Relaxed crystal structures

Y2ScN3 (C2/m), relaxed in r2SCAN:
{"group": "C2/m", "cell": {"a": 5.846, "b": 10.125, "c": 5.841, "beta": 109.48}, "sites": [["Sc", "4g", 0, 0.1664, 0], ["Y", "2b", 0, 0.5, 0], ["Y", "2c", 0, 0, 0.5], ["Y", "4h", 0, 0.6679, 0.5], ["N", "4i", 0.2381, 0, 0.2405], ["N", "8j", 0.2512, 0.3291, 0.2405]]}

Sc3GeN2 (C2/m), relaxed in r2SCAN:
{"group": "C2/m", "cell": {"a": 18.971, "b": 3.199, "c": 5.614, "beta": 94.65}, "sites": [["Sc", "4i", 0.6137, 0, 0.0414], ["Sc", "4i", 0.1221, 0, 0.5456], ["Sc", "4i", 0.249, 0, 0.2433], ["N", "4i", 0.1804, 0, 0.8983], ["N", "4i", 0.6791, 0, 0.3956], ["Ge", "4i", 0.0013, 0, 0.2314]]}
